Monoclinic LaY3TeSe3At4 from first principles

LaY3TeSe3At4 was modelled from LaSAt (R-3m; itself a constructed crystal) by replacing 75% of the S by Se in an ordered pattern, then replacing S by Te, then replacing 75% of the La by Y in an ordered pattern.

We optimised the atoms and lattice with plane-wave r2SCAN+D3(BJ), keeping the symmetry. For comparison we relaxed it with the hybrid HSE06+D3(BJ).

Computing times, on virtual CPUs of a shared AMD EPYC server
Method | k-points | One run
r2SCAN+D3(BJ) | 5×3×5 | 3.5 min on 2 CPUs
HSE06+D3(BJ) | 4×2×4 | 2.2 min on 8 CPUs
One run is the wall time to compute the 12-atom cell from scratch, at fixed geometry with those k-points, plus any analysis of its bands, orbitals and charges, which differs between methods. Semilocal runs correct the energies, forces and stresses of HSE06+D3(BJ) for a coarse k-mesh, and a single run's time leaves them out.

Spin-orbit coupling is left out of the properties listed below, though the crystal holds Te. Spin-orbit coupling splits the 6p bands of At by 2 eV or more, so the gaps, masses and densities of states of a method without it are rough. HSE06+D3(BJ): In tests on layered crystals, this functional made a layer's own lattice about 1% too small, and put the layers about 3% too close. The HSE06+D3(BJ) k-mesh is coarse, which can put its gap about 0.05 eV off.

Property | Method and value
Band gap (eV) | r2SCAN+D3(BJ) gives 2.16, HSE06+D3(BJ) gives 2.45
Formation energy (eV/atom) | r2SCAN+D3(BJ) gives −1.862, HSE06+D3(BJ) gives −1.854
Volume per atom (Å³) | r2SCAN+D3(BJ) gives 37.38, HSE06+D3(BJ) gives 34.89

In r2SCAN+D3(BJ) the valence edge is mainly At p, Te p and Se p. The hybrid DD-r2SCANH+SOC in a DFT program has no result, as it needs a permittivity, and no sound one was reached.

At 0 K, r2SCAN+D3(BJ) finds no imaginary vibration at the zone centre.

The crystal is monoclinic (Cm). Its primitive cell in extended XYZ format, in Å:
12
Lattice="2.287 -3.9612 0 7.5154 4.339 0.1531 -2.2169 1.3609 11.278" pbc="T T T"
Te 0.169 0.098 6.917
Se 4.981 0.235 6.728
Se 7.427 1.647 4.696
Se 2.438 1.407 4.61
Y 0.078 0.045 3.794
Y 7.239 1.539 7.576
Y 2.686 1.551 7.663
La 4.96 0.223 3.712
At 5.233 3.021 1.76
At 2.314 -1.305 1.722
At 2.924 -0.953 9.769
At 5.064 2.924 9.638